Relaxed structures from a DFT study of gaseous ZrCl3(dmp); name: trichloro(3-dimethylaminopropyl)zirconium

They can include metastable forms and fragments. An ion may have rearranged or come apart. Learned potentials proposed many of the starting structures.

The neutral form of ZrCl3(dmp) (5 C, 3 Cl, 12 H, 1 N and 1 Zr atoms, singlet), relaxed in ωB97X-D3(BJ):
22
pbc="F F F"
Zr 0.785 0.574 1.722
Cl 2.925 0.958 0.814
Cl -0.666 2.426 2.053
Cl 1.22 0.045 3.979
C 0.222 -1.536 1.314
C -0.127 -1.879 -0.14
C 0.318 -0.75 -1.064
N -0.127 0.555 -0.51
C -1.604 0.607 -0.464
C 0.361 1.663 -1.353
H 1.198 -1.983 1.597
H -0.5 -1.947 2.038
H 0.348 -2.816 -0.477
H -1.211 -2.042 -0.249
H 1.417 -0.716 -1.122
H -0.071 -0.867 -2.093
H -1.993 -0.06 0.316
H -1.925 1.628 -0.229
H -2.025 0.304 -1.44
H 1.45 1.591 -1.463
H -0.108 1.625 -2.352
H 0.113 2.621 -0.875

The cation of ZrCl3(dmp) (5 C, 3 Cl, 12 H, 1 N and 1 Zr atoms, charge +1, doublet), relaxed in ωB97X-D3(BJ):
22
pbc="F F F"
Zr 0.662 0.861 1.637
Cl 2.956 0.783 1.571
Cl 0.094 3.087 1.709
Cl -0.368 0.03 3.524
C 0.625 -1.868 1.15
C -0.086 -1.952 -0.157
C 0.23 -0.772 -1.065
N -0.155 0.541 -0.457
C -1.63 0.636 -0.271
C 0.318 1.626 -1.366
H 1.71 -1.686 1.151
H 0.231 -2.395 2.023
H 0.255 -2.872 -0.675
H -1.169 -2.087 -0.017
H 1.312 -0.728 -1.265
H -0.285 -0.866 -2.036
H -1.969 -0.075 0.497
H -1.893 1.654 0.045
H -2.15 0.409 -1.216
H 1.417 1.624 -1.398
H -0.071 1.451 -2.381
H -0.034 2.599 -1.004

The anion of ZrCl3(dmp) (5 C, 3 Cl, 12 H, 1 N and 1 Zr atoms, charge -1, doublet), relaxed in ωB97X-D3(BJ):
22
pbc="F F F"
Zr 0.765 0.954 1.627
Cl 2.855 1.232 0.293
Cl -0.618 3.018 1.466
Cl 1.102 0.847 4.066
C 0.522 -1.324 1.553
C 0.061 -1.889 0.204
C 0.308 -0.894 -0.928
N -0.225 0.443 -0.596
C -1.682 0.405 -0.437
C 0.117 1.4 -1.655
H 1.585 -1.595 1.741
H -0.043 -1.764 2.393
H 0.564 -2.837 -0.074
H -1.015 -2.136 0.241
H 1.391 -0.769 -1.081
H -0.135 -1.243 -1.887
H -1.952 -0.207 0.433
H -2.048 1.424 -0.259
H -2.17 -0.012 -1.344
H 1.206 1.424 -1.785
H -0.368 1.12 -2.612
H -0.22 2.403 -1.356

The neutral form of ZrCl2(dmp) (5 C, 2 Cl, 12 H, 1 N and 1 Zr atoms, doublet), relaxed in ωB97X-D3(BJ):
21
pbc="F F F"
Zr 1.765 0.934 0.272
Cl 3.304 -0.611 1.236
Cl 2.27 2.852 -1.052
C 0.017 1.333 1.629
C -1.286 0.648 1.199
C -0.946 -0.683 0.54
N 0.099 -0.493 -0.502
C -0.426 0.289 -1.638
C 0.598 -1.795 -0.976
H 0.392 0.844 2.555
H -0.144 2.391 1.899
H -1.849 1.283 0.494
H -1.981 0.45 2.035
H -0.516 -1.365 1.291
H -1.825 -1.185 0.093
H -0.65 1.319 -1.322
H 0.329 0.33 -2.435
H -1.351 -0.165 -2.036
H 1.393 -1.636 -1.719
H 1.02 -2.354 -0.13
H -0.215 -2.385 -1.436

The cation of ZrCl2(dmp) (5 C, 2 Cl, 12 H, 1 N and 1 Zr atoms, charge +1, singlet), relaxed in ωB97X-D3(BJ):
21
pbc="F F F"
Zr -1.446 -0.476 0.933
Cl -1.303 -2.137 2.515
Cl -3.016 1.185 1.237
C -1.639 -1.256 -1.05
C -0.769 -0.103 -1.617
C 0.649 -0.084 -1.03
N 0.611 0.242 0.442
C 0.634 1.714 0.661
C 1.722 -0.407 1.183
H -2.649 -1.26 -1.488
H -1.173 -2.242 -1.213
H -1.258 0.879 -1.447
H -0.696 -0.176 -2.714
H 1.299 0.645 -1.54
H 1.107 -1.078 -1.136
H 1.602 2.127 0.336
H 0.494 1.933 1.73
H -0.169 2.2 0.088
H 2.691 -0.062 0.786
H 1.654 -1.498 1.076
H 1.655 -0.146 2.248

The anion of ZrCl2(dmp) (5 C, 2 Cl, 12 H, 1 N and 1 Zr atoms, charge -1, singlet), relaxed in ωB97X-D3(BJ):
21
pbc="F F F"
Zr 1.335 1.24 1.077
Cl 3.337 0.795 -0.327
Cl 1.908 2.723 2.904
C -0.916 1.365 1.298
C -1.781 0.468 0.421
C -1.011 -0.814 0.123
N 0.351 -0.524 -0.372
C 0.293 0.162 -1.67
C 1.107 -1.773 -0.488
H -0.839 0.903 2.318
H -1.334 2.376 1.442
H -2.038 0.978 -0.524
H -2.753 0.176 0.872
H -0.89 -1.385 1.057
H -1.537 -1.464 -0.61
H -0.051 1.199 -1.53
H 1.301 0.202 -2.102
H -0.394 -0.362 -2.365
H 2.127 -1.553 -0.829
H 1.172 -2.243 0.504
H 0.614 -2.47 -1.198
